Relaxed structures: amorphous SiO2/HfO2 with an oxide layer of 75% Sc and 25% Na

Each slab has the added oxide between SiO2 below and HfO2 above. Learned potentials melted, quenched and relaxed it. DFT then relaxed only its middle, for up to 12 steps.

A slab (Hf24Na2O106Sc6Si24), relaxed in r2SCAN:
162
Lattice="10.5 0 0 0 10.5 0 0 0 29" pbc="T T F"
O 6.786 10.088 5.406
O 1.712 0.873 5.534
O 9.535 0.22 5.611
O 4.285 0.281 5.599
O 4.627 8.132 5.665
O 4.343 5.45 5.912
O 7.779 2.079 5.965
O 3.583 2.873 5.957
O 2.183 6.984 5.98
Si 5.308 9.598 6.016
Si 8.001 0.454 6.144
Si 3.167 1.306 6.166
Si 0.483 0.132 6.346
O 9.868 6.897 6.29
Si 3.774 6.914 6.377
O 8.024 4.979 6.557
O 0.832 9.074 6.619
Si 4.42 4.039 6.74
Si 0.841 7.464 6.768
Si 7.532 3.424 6.889
O 5.934 3.531 6.947
Si 8.569 6.41 7.179
O 7.524 7.674 7.421
O 5.565 9.463 7.613
O 7.997 10.326 7.673
O 0.487 0.898 7.792
O 3.092 1.121 7.772
O 3.866 6.94 8.021
O 8.294 2.97 8.24
Si 7.041 9.083 8.175
O 3.903 4.361 8.255
O 1.005 6.893 8.292
Si 1.804 0.98 8.737
O 9.058 6.115 8.69
Si 3.947 5.738 9.128
Si 10.309 6.84 9.393
O 1.879 10.049 9.506
O 7.078 8.79 9.734
Si 7.975 2.875 9.825
O 1.707 2.111 9.899
O 10.22 8.421 9.851
O 5.291 6.034 10.034
O 6.415 3.049 10.102
O 8.46 1.38 10.319
O 2.826 5.529 10.293
Si 1.087 9.07 10.501
O 0.306 5.942 10.63
O 8.731 4.072 10.688
O 2.098 7.86 10.864
Si 1.767 6.326 11.236
O 8.422 6.863 11.183
Si 7.577 8.264 11.169
O 3.71 3.148 11.347
Si 2.271 2.397 11.396
Si 5.638 6.236 11.604
Si 8.049 0.66 11.725
Si 8.397 5.277 11.72
Sc 5.596 2.661 11.801
O 8.282 9.534 11.845
O 6.199 7.767 11.941
O 0.759 9.749 11.923
O 6.537 0.994 12.142
O 6.765 5.126 12.05
O 2.542 1.065 12.264
O 1.425 3.414 12.333
O 4.428 6.191 12.643
O 9.098 1.323 12.77
O 1.72 5.967 12.807
Sc 3.334 4.482 13.034
Si 1.924 10.249 12.976
O 9.252 5.141 13.078
O 3.127 9.238 13.243
O 4.92 3.37 13.654
Sc 4.653 8.192 13.806
Hf 0.422 4.323 13.924
O 1.066 0.013 14.332
Si 8.906 1.814 14.284
O 7.637 2.766 14.491
O 6.183 9.281 14.646
O 10.236 2.615 14.68
O 2.372 4.469 14.768
O 8.584 0.392 15.123
Hf 5.907 3.085 15.302
O 3.909 7.21 15.261
O 8.621 8.425 15.295
Na 8.388 6.095 15.43
Hf 10.345 9.484 15.442
Si 7.488 9.605 15.465
Sc 2.268 6.352 15.582
O 0.118 5.259 15.729
O 1.009 7.983 15.962
O 6.018 4.834 16.152
O 5.359 1.567 16.382
O 7.222 9.839 17.08
O 10.372 9.991 17.337
Sc 0.454 4.196 17.392
O 9.857 2.531 17.528
O 2.19 6.379 17.709
O 1.944 2.824 17.844
O 7.707 6.412 17.762
O 7.107 2.963 17.901
O 2.273 10.049 17.95
Hf 1.262 8.263 17.976
Hf 6.181 0.988 18.091
Hf 6.28 4.901 18.102
Hf 0.735 1.172 18.24
Sc 6.498 8.123 18.204
O 5.152 6.711 18.561
O 5.267 9.625 18.704
O 4.472 4.364 18.847
O 9.862 4.681 18.991
O 10.23 7.737 19.033
O 4.539 1.459 19.153
Hf 8.683 2.816 19.303
Hf 3.189 2.955 19.418
Hf 3.395 6.202 19.35
Na 8.951 9.815 19.409
Hf 8.836 6.382 19.462
Hf 3.543 10.121 19.467
O 10.032 1.319 19.714
O 2.568 8.138 19.716
O 7.367 1.225 19.769
O 2.139 1.166 19.918
O 2.175 4.674 19.948
O 7.432 4.69 19.877
O 7.493 8.014 19.871
O 3.385 2.906 21.541
O 8.636 2.902 21.537
O 3.386 6.404 21.539
O 8.635 6.401 21.537
O 3.385 9.903 21.54
O 8.635 9.9 21.538
O 0.857 2.902 21.736
O 6.108 2.901 21.734
O 0.857 6.404 21.734
O 6.106 6.401 21.733
O 0.857 9.904 21.735
O 6.106 9.902 21.733
Hf 1.969 1.153 22.023
Hf 7.22 1.151 22.019
Hf 1.97 4.655 22.023
Hf 7.221 4.652 22.02
Hf 1.971 8.154 22.022
Hf 7.22 8.152 22.02
Hf 4.635 2.902 23.125
Hf 9.883 2.901 23.123
Hf 4.633 6.401 23.123
Hf 9.882 6.401 23.123
Hf 4.634 9.901 23.124
Hf 9.884 9.9 23.124
O 0.528 1.151 23.547
O 3.336 1.155 23.498
O 5.778 1.151 23.546
O 8.585 1.154 23.495
O 0.527 4.652 23.545
O 3.336 4.658 23.499
O 5.778 4.651 23.545
O 8.586 4.653 23.496
O 0.528 8.152 23.547
O 3.337 8.154 23.498
O 5.779 8.151 23.543
O 8.586 8.152 23.495

A slab (Hf24Na2O106Sc6Si24), relaxed in r2SCAN:
162
Lattice="10.5 0 0 0 10.5 0 0 0 28" pbc="T T F"
O 10.209 9.089 5.12
O 7.659 10.104 5.111
O 9.969 1.146 5.208
O 5.818 1.536 5.225
O 5.078 9.391 5.185
O 4.571 6.675 5.302
O 2.568 8.235 5.321
O 1.618 2.688 5.471
Si 9.177 10.267 5.641
Si 6.171 0 5.687
O 4.926 4.071 5.672
O 2.42 5.132 5.712
Si 4.148 8.184 5.775
Si 1.2 8.951 5.835
O 1.77 10.483 5.847
O 7.561 3.459 5.86
Si 0.911 1.338 5.977
Si 6.017 2.934 6.065
Si 4.015 5.354 6.09
Si 1.333 4.062 6.306
O 10.188 4.301 6.312
Si 8.727 3.839 6.949
O 0.701 8.116 7.139
O 6.209 0.022 7.317
O 9.097 10.41 7.281
O 4.386 8.223 7.398
O 0.667 1.459 7.577
O 5.759 2.565 7.635
O 4.184 5.686 7.699
O 1.819 3.884 7.827
O 8.077 5.046 7.811
O 8.884 2.545 7.923
Si 9.695 1.157 8.167
Si 5.887 1.155 8.426
Si 4.749 7.035 8.458
O 6.361 6.863 8.668
Si 0.97 7.788 8.674
O 4.339 0.614 8.841
O 1.544 6.301 8.835
O 2.205 9.01 9.025
Si 7.314 5.638 9.104
Si 1.68 4.721 9.202
Si 3.204 10.209 9.617
O 9.454 0.717 9.691
O 6.869 1.246 9.682
O 10.335 8.1 9.78
O 4.165 7.158 9.949
O 0.345 4.273 9.968
O 6.452 4.59 10.013
O 2.934 4.38 10.167
O 8.267 6.423 10.154
O 2.217 0.781 10.337
Si 8.238 1.439 10.547
O 8.774 2.962 10.651
O 4.096 9.562 10.842
Si 10.169 3.519 11.237
Si 4.633 8.084 11.206
O 6.248 7.987 11.374
Si 10.296 8.166 11.411
Si 7.574 7.036 11.499
Si 6.321 4.459 11.646
O 0.638 2.291 11.748
Si 3.281 4.16 11.726
Si 2.023 1.457 11.783
O 8.108 0.811 12.009
O 3.237 2.566 12.108
O 4.744 4.799 12.074
O 0.849 7.185 12.13
O 8.768 7.997 12.055
O 0.26 9.58 12.068
O 6.636 3.012 12.176
O 7.112 5.726 12.334
O 9.865 4.514 12.434
O 3.82 7.743 12.56
O 2.355 4.964 12.75
O 2.307 0.448 13.029
Sc 2.041 8.8 13.002
Sc 9.192 10.247 13.391
Sc 0.555 5.476 13.571
Hf 7.301 1.989 13.82
Sc 3.678 6.14 13.943
Sc 3.646 1.537 14.441
O 7.363 10.463 14.388
O 9.274 1.413 14.499
O 2.005 7.432 14.489
O 5.459 2.389 14.614
O 7.633 3.78 14.714
O 5.275 6.313 14.941
O 9.84 6.323 14.992
Na 5.917 8.833 15.104
O 9.998 9.307 15.062
O 0.67 4.06 15.193
O 3.622 4.38 15.194
O 3.977 10.338 15.221
Hf 5.814 4.375 15.543
Sc 9.074 4.622 15.889
Hf 0.414 7.743 15.854
Hf 8.685 0.254 16.227
O 2.724 1.912 16.271
Hf 2.169 3.887 16.443
O 7.311 5.455 16.623
O 1.795 6.086 16.755
O 7.411 9.346 16.823
O 7.867 1.938 16.915
O 1.964 8.987 16.874
Hf 3.434 0.143 17.162
O 5.498 3.626 17.355
Hf 3.34 7.276 17.48
O 4.591 8.826 17.523
O 10.083 0.121 17.713
O 9.875 4.569 17.729
O 10.355 7.591 17.818
O 4.655 6.028 18.034
O 5.108 0.729 18.055
Hf 6.513 2.179 18.363
Hf 6.527 5.592 18.435
O 1.98 4.162 18.534
Hf 0.684 5.715 18.547
Hf 6.375 9.316 18.453
Hf 0.779 9.353 18.552
Na 9.98 2.325 18.734
O 2.264 0.189 18.901
O 7.178 7.45 18.978
O 7.463 0.414 19.087
O 7.442 3.888 19.089
O 2.183 7.422 19.054
O 0.914 2.172 20.643
O 6.164 2.174 20.647
O 0.919 5.675 20.646
O 6.167 5.672 20.646
O 0.917 9.176 20.646
O 6.167 9.175 20.648
O 3.442 2.174 20.845
O 8.693 2.173 20.843
O 3.446 5.672 20.844
O 8.695 5.673 20.841
O 3.445 9.174 20.844
O 8.694 9.174 20.85
Hf 2.332 0.422 21.129
Hf 7.582 0.423 21.133
Hf 2.332 3.923 21.13
Hf 7.581 3.923 21.13
Hf 2.334 7.423 21.13
Hf 7.583 7.423 21.132
Hf 4.917 2.173 22.235
Hf 10.169 2.172 22.231
Hf 4.92 5.671 22.233
Hf 10.168 5.672 22.231
Hf 4.919 9.173 22.233
Hf 10.171 9.172 22.234
O 0.967 0.424 22.603
O 6.215 0.425 22.605
O 0.964 3.923 22.601
O 6.215 3.922 22.603
O 0.966 7.424 22.602
O 6.216 7.421 22.604
O 3.774 0.423 22.656
O 9.025 0.425 22.658
O 3.773 3.924 22.659
O 9.023 3.923 22.654
O 3.775 7.424 22.655
O 9.025 7.42 22.658

A slab (Hf24Na2O106Sc6Si24), relaxed in r2SCAN:
162
Lattice="10.5 0 0 0 10.5 0 0 0 29" pbc="T T F"
O 7.376 3.233 5.24
O 6.539 0.26 5.648
Si 7.037 1.801 6.025
O 9.09 5.178 6.14
O 6.461 5.6 6.194
Si 7.638 4.477 6.281
O 8.537 1.467 6.553
O 10.352 9.984 6.61
O 4.227 7.091 6.654
O 6.605 8.215 6.713
O 0.634 2.072 6.833
O 5.668 2.308 6.765
O 10.481 7.232 6.868
Si 6.073 9.755 6.865
Si 5.798 6.813 7.023
O 4.453 9.65 7.002
Si 9.944 0.983 7.14
O 2.06 8.692 7.135
O 3.15 3.108 7.23
O 0.946 4.693 7.242
Si 10.15 5.696 7.266
Si 0.469 8.68 7.385
Si 3.575 8.362 7.472
Si 1.544 3.213 7.571
O 7.687 3.846 7.779
Si 4.573 2.698 7.891
O 6.627 10.364 8.28
O 5.784 6.479 8.63
O 9.738 0.863 8.74
O 4.537 1.378 8.847
O 5.279 3.87 8.806
O 9.519 5.755 8.759
O 0.088 8.867 8.967
O 3.736 7.984 9.061
O 1.504 2.949 9.159
Si 6.876 3.673 9.163
Si 5.978 0.838 9.412
Si 0.51 1.612 9.611
O 6.978 2.115 9.647
O 1.548 0.359 9.768
Si 4.811 6.989 9.849
O 7.483 4.694 10.233
Si 8.847 5.683 10.244
Si 0.772 9.494 10.295
O 8.283 7.18 10.519
O 3.981 5.85 10.68
O 5.644 0.088 10.764
Na 1.161 4.468 10.937
O 10.358 2.139 11.007
O 5.768 7.623 10.986
O 1.641 8.409 11.103
O 9.744 5.154 11.398
O 10.342 10.118 11.488
Si 7.263 7.655 11.668
O 7.553 9.216 11.984
Si 0.13 1.048 12.217
O 3.081 3.929 12.188
Si 3.497 5.538 12.229
Si 6.303 10.221 12.186
O 2.019 6.235 12.368
O 1.734 1.337 12.509
Si 1.611 7.78 12.608
O 7.001 1.086 12.744
Na 8.113 4.507 12.795
O 7.437 6.868 13.08
O 5.151 9.532 13.063
Si 2.56 2.713 13.179
O 4.414 6.137 13.398
O 9.633 1.109 13.484
O 0.341 7.961 13.585
O 2.722 8.563 13.568
O 3.836 1.956 13.771
Sc 3.52 0.05 13.943
Si 8.045 1.221 13.972
O 1.414 3.229 14.16
O 7.952 2.792 14.398
Sc 4.55 7.81 14.53
Sc 8.208 7.027 14.924
O 1.634 0.079 15.108
O 7.637 0.193 15.131
O 8.606 5.134 15.203
Hf 1.195 8.675 15.343
O 4.561 9.77 15.423
Sc 1.194 2.025 15.705
Si 8.481 3.614 15.71
O 6.424 7.746 15.855
O 2.857 7.672 15.981
O 9.807 7.92 15.983
O 9.856 2.848 16.276
Sc 6.262 9.828 16.286
O 2.787 2.729 16.515
O 7.507 3.396 16.963
O 1.118 9.057 17.566
O 4.838 0.943 17.934
O 4.84 8.823 17.89
O 7.888 8.856 17.856
O 8.063 0.9 17.98
O 0.98 1.406 18.014
O 4.551 6.331 17.979
O 8.196 6.342 17.953
O 1.112 6.552 18.011
Hf 2.922 7.721 17.997
Hf 9.829 7.751 17.982
Hf 6.383 7.46 18.225
Sc 6.495 2.242 18.299
Hf 3.26 2.325 18.283
Hf 9.526 2.296 18.299
O 4.963 3.461 18.672
O 10.141 4.124 18.896
O 2.617 3.981 19.316
Hf 1.11 10.343 19.344
O 7.896 3.184 19.431
Hf 4.431 5.121 19.541
Hf 8.303 5.079 19.536
Hf 1.119 5.291 19.543
O 2.833 9.136 19.473
O 9.905 9.122 19.498
Hf 4.699 10.125 19.513
Hf 8.049 10.107 19.54
O 6.376 8.833 19.845
O 2.903 1.073 19.948
O 6.376 6.026 19.87
O 6.37 0.951 20.027
O 9.845 1.103 19.991
O 9.861 6.401 20.034
O 2.87 6.455 19.993
O 1.125 5.142 21.66
O 4.619 5.143 21.659
O 8.122 5.147 21.654
O 1.12 10.393 21.657
O 4.628 10.394 21.655
O 8.119 10.395 21.657
O 8.123 2.423 21.841
O 4.622 7.67 21.848
O 8.122 7.671 21.85
O 1.121 2.418 21.857
O 4.625 2.418 21.85
O 1.125 7.668 21.852
Hf 2.872 1.306 22.14
Hf 6.375 1.303 22.139
Hf 9.87 1.305 22.141
Hf 2.873 6.553 22.145
Hf 6.371 6.555 22.14
Hf 9.872 6.556 22.14
Hf 1.122 3.891 23.244
Hf 4.624 3.888 23.242
Hf 8.122 3.889 23.236
Hf 1.123 9.139 23.24
Hf 4.624 9.139 23.24
Hf 8.121 9.14 23.241
O 2.872 5.181 23.618
O 6.371 5.18 23.61
O 9.871 5.183 23.611
O 2.873 10.432 23.609
O 6.372 10.432 23.615
O 9.867 10.433 23.612
O 2.874 2.74 23.668
O 6.377 2.738 23.665
O 9.867 2.741 23.667
O 2.874 7.992 23.668
O 6.371 7.989 23.667
O 9.872 7.991 23.666

A slab (Hf24Na2O106Sc6Si24), relaxed in r2SCAN:
162
Lattice="10.5 0 0 0 10.5 0 0 0 29" pbc="T T F"
O 6.931 1.698 5.341
O 6.355 4.455 5.571
O 7.755 9.486 5.565
O 8.863 3.273 5.69
O 6.727 7.056 5.84
O 9.401 7.14 5.928
Si 7.271 3.165 5.985
Si 6.895 0.259 6.143
O 5.298 10.439 6.145
O 0.881 2.665 6.178
Si 8.002 7.991 6.227
O 4.234 6.1 6.255
Si 5.842 5.8 6.386
O 1.516 6.285 6.394
O 3.029 1.208 6.763
Si 10.006 3.238 6.827
O 3.01 3.944 6.785
Si 10.464 6.344 6.934
Si 2.876 5.554 6.979
Si 2.219 2.569 7.097
Si 4.367 0.51 7.348
O 10.113 4.796 7.273
O 7.133 3.147 7.598
O 7.339 0.576 7.702
O 8.03 8.326 7.812
O 6.109 5.636 7.973
O 9.803 2.257 8.146
O 5.075 1.674 8.251
O 4.183 9.731 8.311
O 10.271 7.116 8.358
Si 6.678 1.872 8.468
O 2.779 5.827 8.579
O 1.797 2.549 8.677
Si 8.895 7.682 9.017
Si 0.274 2.464 9.426
Si 6.508 5.705 9.53
O 7.874 6.617 9.737
O 7.44 1.912 9.9
O 3.228 7.905 9.855
Na 1.011 8.373 9.893
Si 3.791 9.411 9.877
Si 3.462 6.317 10.013
O 9.344 8.761 10.084
O 9.741 3.52 10.191
O 7.058 4.353 10.181
O 5.069 6.073 10.197
O 2.43 10.239 10.195
O 0.423 1.281 10.508
Si 8.158 3.238 10.622
O 4.9 9.558 11.008
Na 8.301 0.106 11.305
O 0.217 6.709 11.273
Si 1.645 0.582 11.35
O 2.678 5.852 11.355
O 7.193 8.456 11.637
Sc 8.937 7.554 11.768
O 2.662 1.619 12.001
O 8.107 3.032 12.185
Si 1.395 6.37 12.3
Si 5.919 9.167 12.271
O 0.895 10.11 12.39
O 6.449 0.054 12.871
O 1.767 7.761 13.112
O 5.966 5.458 13.327
O 8.552 6.403 13.31
O 0.982 5.272 13.417
O 5.264 8.12 13.362
Sc 7.79 4.5 13.483
O 9.722 8.543 13.464
Si 3.244 1.555 13.556
O 4.671 2.375 13.627
Si 0.84 9.014 13.626
O 3.431 0.033 14.01
Si 5.739 6.817 14.218
Sc 6.277 1.236 14.416
O 2.237 2.412 14.45
Si 8.876 7.535 14.635
Sc 4.888 4.126 14.672
O 9.393 4.13 14.716
O 6.831 3.38 14.868
Si 0.18 5.169 14.858
O 7.137 7.158 15.08
O 1.077 9.544 15.113
O 4.628 6.256 15.244
O 10.042 6.594 15.303
O 7.995 0.991 15.589
O 8.75 8.686 15.833
O 5.396 0.208 15.872
O 1.121 4.616 15.994
Sc 3.432 9.888 15.965
Hf 8.584 2.869 16.2
O 3.822 4.035 16.305
O 10.454 1.835 16.399
Hf 1.876 2.817 16.365
Sc 10.245 10.279 16.63
O 2.65 0.903 17.018
O 3.291 8.113 17.072
Hf 7.472 7.561 17.248
Hf 6.89 0.351 17.278
Hf 4.257 5.809 17.346
O 6.797 2.448 17.406
O 6.207 6.109 17.506
O 9.129 3.845 17.771
O 6.162 8.944 17.795
O 8.727 10.223 18.042
O 9.113 7.378 18.265
O 2.074 3.022 18.358
O 0.876 9.797 18.362
O 2.595 6.054 18.575
O 4.592 4.416 18.89
Hf 2.454 8.165 18.928
O 5.899 0.69 18.987
Hf 2.263 1.01 19.089
Hf 5.807 2.76 19.178
O 3.497 9.925 19.312
Hf 9.495 8.827 19.479
Hf 9.654 3.321 19.567
Hf 2.517 4.436 19.738
Hf 5.57 9.283 19.771
O 0.451 1.788 19.904
O 4.258 7.663 19.903
O 3.904 2.137 19.951
O 7.647 2.727 19.993
O 0.574 4.55 19.984
O 0.672 7.776 19.979
O 7.502 8.51 20.03
O 2.334 0.579 21.566
O 5.837 0.579 21.565
O 9.332 0.573 21.563
O 2.329 5.828 21.564
O 5.835 5.83 21.561
O 9.338 5.823 21.562
O 2.335 3.104 21.754
O 5.834 3.106 21.752
O 9.334 3.099 21.758
O 2.334 8.354 21.755
O 5.834 8.356 21.753
O 9.336 8.35 21.755
Hf 0.585 1.985 22.047
Hf 4.084 1.988 22.047
Hf 7.583 1.986 22.048
Hf 0.584 7.234 22.048
Hf 4.083 7.24 22.044
Hf 7.583 7.237 22.042
Hf 2.334 4.572 23.146
Hf 5.834 4.573 23.143
Hf 9.334 4.571 23.146
Hf 2.335 9.821 23.147
Hf 5.835 9.822 23.146
Hf 9.334 9.819 23.146
O 0.582 0.611 23.518
O 4.085 0.613 23.517
O 7.585 0.613 23.522
O 0.582 5.861 23.523
O 4.082 5.864 23.514
O 7.584 5.864 23.514
O 0.586 3.42 23.573
O 4.085 3.423 23.572
O 7.581 3.423 23.573
O 0.585 8.67 23.574
O 4.085 8.671 23.574
O 7.583 8.671 23.569

A slab (Hf24Na2O106Sc6Si24), relaxed in r2SCAN:
162
Lattice="10.5 0 0 0 10.5 0 0 0 29" pbc="T T F"
O 0.493 5.216 5.396
O 2.573 7.153 5.584
O 10.473 7.84 5.839
O 10.097 2.412 6
Si 1.056 6.641 6.022
O 5.292 7.533 6.104
O 3.752 9.564 6.136
O 7.954 8.522 6.249
Si 0.107 3.94 6.388
Si 3.743 7.962 6.436
O 7.368 5.939 6.464
O 5.491 1.182 6.603
Si 6.806 7.455 6.72
O 10.063 10.273 6.726
Si 9.496 8.738 6.792
O 2.925 1.389 6.875
Si 4.159 0.345 7.028
O 8.011 1.134 7.136
Si 9.605 1.288 7.108
O 1.523 3.655 7.092
O 6.892 3.44 7.256
O 9.396 4.462 7.326
Si 6.64 1.864 7.534
Si 7.82 4.749 7.489
O 1.114 6.364 7.614
Si 2.595 2.684 7.766
O 3.295 7.754 8.001
O 3.906 3.559 8.085
O 6.683 7.696 8.331
O 9.544 8.254 8.353
O 10.08 1.79 8.602
O 5.128 5.672 8.553
O 4.412 10.347 8.565
Si 2.109 6.927 8.746
O 7.615 5.301 9.008
O 6.284 1.548 9.099
O 2.072 2.208 9.202
Si 4.027 4.717 9.206
Si 6.416 6.373 9.216
O 2.699 5.619 9.486
Si 5.345 0.407 9.744
O 1.324 7.946 9.709
Si 0.572 2.106 9.818
Si 10.207 8.122 9.841
O 6.411 9.89 10.427
O 0.068 3.474 10.541
O 4.423 4.11 10.638
O 9.685 6.856 10.692
O 6.317 6.753 10.764
O 9.919 9.347 10.836
O 4.323 0.882 10.88
O 0.469 1.068 11.054
Si 9.986 0.072 11.901
Si 7.041 10.03 11.91
O 2.232 3.184 11.964
Si 0.663 3.722 12.028
O 8.38 0.468 12.053
Si 3.758 3.857 12.107
Si 6.94 6.997 12.232
O 0.483 5.293 12.324
Si 9.828 6.46 12.279
O 7.401 8.546 12.399
Si 4.488 1.031 12.49
O 8.251 6.041 12.583
O 4.717 2.646 12.707
O 5.918 0.27 12.846
O 3.497 5.151 12.977
O 3.231 0.424 13.259
O 0.135 0.011 13.381
O 0.189 2.946 13.364
O 5.918 6.573 13.366
O 10.289 7.497 13.398
Na 1.766 8.819 13.621
Sc 1.703 1.607 13.897
Na 7.144 1.744 14.072
O 7.971 3.776 14.324
Sc 2.148 4.904 14.48
Hf 6.717 5.224 14.609
O 3.042 3.005 14.762
O 0.162 5.177 15.152
Sc 9.598 3.478 15.385
O 5.168 4.406 15.451
Sc 9.92 7.155 15.457
Sc 9.971 10.391 15.621
O 0.966 1.457 15.672
O 5.573 1.863 15.714
Si 4.41 2.986 15.729
O 0.764 8.721 15.701
O 8.531 8.791 15.825
O 8.48 1.324 15.954
O 2.724 5.749 16.044
O 7.735 6.179 15.973
O 3.649 2.844 17.193
O 8.825 4.016 17.204
Hf 7.086 8.546 17.197
Hf 7.01 1.501 17.351
O 0.274 6.824 17.437
O 5.794 10.262 17.356
O 5.716 6.91 17.476
O 0.282 0.053 17.582
O 0.954 3.503 17.644
Sc 1.448 8.741 17.616
Hf 1.865 5.432 17.744
Hf 1.867 1.594 17.823
O 6.284 3.434 17.8
O 2.878 10.224 17.849
Hf 7.257 5.281 17.916
O 8.031 9.906 18.337
O 8.059 7.286 18.38
O 2.728 7.35 18.377
O 8.57 1.885 18.82
O 3.421 4.965 18.928
Hf 4.625 3.326 19.036
Hf 9.812 3.505 18.958
Hf 4.55 10.485 19.009
Hf 4.527 6.821 19.071
Hf 9.602 0.153 19.172
Hf 9.773 6.836 19.199
O 3.302 1.74 19.35
O 5.844 1.529 19.439
O 8.577 5.095 19.434
O 0.569 1.716 19.535
O 0.241 8.703 19.495
O 5.843 5.225 19.572
O 0.607 5.25 19.568
O 5.367 8.675 19.563
O 4.601 3.436 21.228
O 9.852 3.43 21.217
O 4.6 6.932 21.228
O 9.849 6.929 21.218
O 4.6 10.432 21.225
O 9.851 10.429 21.221
O 1.882 3.427 21.422
O 7.131 3.428 21.413
O 1.881 6.93 21.423
O 7.127 6.926 21.419
O 1.88 10.428 21.425
O 7.13 10.428 21.412
Hf 0.768 1.678 21.707
Hf 6.015 1.678 21.703
Hf 0.768 5.178 21.703
Hf 6.013 5.176 21.711
Hf 0.767 8.677 21.706
Hf 6.015 8.678 21.705
Hf 3.353 3.428 22.814
Hf 8.603 3.425 22.802
Hf 3.353 6.928 22.815
Hf 8.604 6.925 22.804
Hf 3.354 10.428 22.813
Hf 8.601 10.426 22.803
O 2.208 1.678 23.239
O 4.651 1.681 23.18
O 7.457 1.676 23.226
O 9.899 1.681 23.177
O 2.207 5.179 23.234
O 4.65 5.179 23.189
O 7.458 5.174 23.232
O 9.899 5.175 23.174
O 2.209 8.679 23.238
O 4.652 8.681 23.184
O 7.459 8.679 23.227
O 9.9 8.674 23.178

A slab (Hf24Na2O106Sc6Si24), relaxed in r2SCAN:
162
Lattice="10.5 0 0 0 10.5 0 0 0 29" pbc="T T F"
O 1.396 0.926 5.451
O 4.021 1.155 5.493
O 2.792 8.955 5.498
O 6.609 2.054 5.646
O 0.823 3.657 5.757
Si 2.76 0.124 5.911
O 9.337 1.757 5.898
O 4.261 6.503 5.948
O 4.731 3.863 6.021
Si 0.438 2.083 6.141
Si 5.057 2.26 6.179
O 1.676 6.366 6.346
Si 2.963 7.455 6.329
O 9.622 5.495 6.558
Si 7.914 2.068 6.652
Si 0.707 5.04 6.695
Si 5.08 5.308 6.746
O 6.716 5.609 6.759
Si 8.201 5.135 7.328
O 8.079 3.522 7.356
O 2.84 0.066 7.53
O 0.707 1.94 7.723
O 7.493 1.018 7.842
O 5.08 1.998 7.792
O 3.342 8.028 7.806
O 5.368 9.921 8.105
O 1.086 4.467 8.207
O 4.499 5.243 8.275
Si 3.788 9.513 8.299
Si 6.01 0.874 8.521
O 8.447 5.785 8.785
Si 0.792 3.009 8.926
O 9.995 3.254 9.924
Si 4.572 5.214 9.894
O 3.64 9.355 9.921
O 6.031 0.968 10.064
O 1.677 2.348 10.133
O 5.945 4.467 10.313
O 4.474 6.777 10.344
Si 8.472 6.306 10.364
O 1.9 7.484 10.436
O 3.359 4.409 10.654
Si 3.439 7.962 10.713
O 9.987 6.802 10.789
O 7.563 7.59 10.845
Si 0.418 2.709 11.163
Si 0.611 7.822 11.348
O 8.175 5.037 11.38
O 0.3 9.416 11.422
Si 6.731 0.977 11.508
O 7.479 2.447 11.489
Si 6.892 3.982 11.572
O 7.728 10.166 11.685
O 10.238 1.499 11.934
O 1.042 3.922 12.08
Si 2.683 4.221 12.112
Si 7.61 8.586 12.2
O 3.497 8.172 12.339
Si 0.457 0.147 12.502
O 5.449 0.899 12.454
O 2.025 0.61 12.655
O 2.919 5.585 12.912
O 1.056 7.43 12.918
O 3.265 2.983 13.022
O 6.131 4.099 12.96
Na 9.811 5.451 13.023
O 8.749 7.991 13.213
O 6.312 8.572 13.185
Si 2.676 7.141 13.326
Si 2.603 1.635 13.79
O 10.365 10.278 13.933
Sc 5.215 10.145 13.996
Sc 5.303 2.748 14.194
O 3.869 1.052 14.558
O 6.529 1.175 14.591
Sc 10.285 8.339 14.696
O 3.002 7.306 14.838
O 1.474 2.033 14.853
O 10.113 6.22 15.059
Sc 7.054 7.719 15.094
O 5.775 6.397 15.245
O 4.86 3.701 15.833
O 1.324 9.298 15.766
O 5.962 9.327 15.797
Sc 4.068 5.837 15.895
O 8.762 9.004 15.877
Hf 0.499 0.665 15.983
O 9.2 1.379 15.961
Hf 7.483 0.461 16.094
O 1.901 5.095 16.101
Si 0.456 5.829 16.354
O 6.752 1.859 17.345
O 0.347 7.202 17.298
Na 8.796 3.287 17.449
O 3.879 7.394 17.427
O 10.489 4.756 17.529
O 7.248 7.446 17.511
Sc 2.109 8.619 17.606
O 0.869 1.94 17.69
Hf 2.001 3.686 17.723
O 7.003 4.64 17.726
O 3.764 9.914 17.722
O 3.79 4.863 17.791
O 0.084 9.94 17.777
Hf 5.412 3.442 17.908
Hf 5.48 8.698 17.901
O 7.311 9.957 17.928
Hf 8.931 8.665 17.991
O 3.446 2.337 18.081
Hf 3.816 0.732 19.241
O 8.923 1.938 19.236
Hf 7.237 5.956 19.156
Hf 0.05 0.78 19.282
Hf 7.197 0.986 19.312
Hf 0.137 5.991 19.284
Hf 3.795 6.234 19.268
O 1.97 7.207 19.272
O 9.05 7.236 19.34
O 5.513 7.297 19.4
O 5.502 2.053 19.516
O 1.797 4.518 19.56
O 5.425 4.759 19.72
O 8.996 9.911 19.744
O 5.462 9.965 19.655
O 1.966 10.371 19.69
O 8.967 4.809 19.764
O 0.2 0.643 21.365
O 3.71 0.643 21.367
O 7.2 0.644 21.368
O 0.204 5.894 21.365
O 3.708 5.892 21.366
O 7.202 5.894 21.366
O 0.204 3.363 21.554
O 3.706 3.362 21.556
O 7.208 3.364 21.558
O 0.2 8.614 21.569
O 3.704 8.614 21.566
O 7.198 8.613 21.567
Hf 1.956 4.477 21.843
Hf 5.457 4.48 21.843
Hf 8.956 4.478 21.845
Hf 1.952 9.725 21.85
Hf 5.452 9.73 21.855
Hf 8.949 9.726 21.852
Hf 0.202 1.891 22.948
Hf 3.704 1.891 22.95
Hf 7.204 1.892 22.952
Hf 0.201 7.137 22.955
Hf 3.702 7.138 22.955
Hf 7.199 7.138 22.956
O 1.952 0.591 23.322
O 5.453 0.595 23.331
O 8.949 0.592 23.324
O 1.952 5.838 23.321
O 5.453 5.84 23.325
O 8.953 5.84 23.323
O 1.953 3.033 23.368
O 5.455 3.038 23.369
O 8.957 3.036 23.374
O 1.952 8.281 23.377
O 5.449 8.285 23.384
O 8.948 8.282 23.379
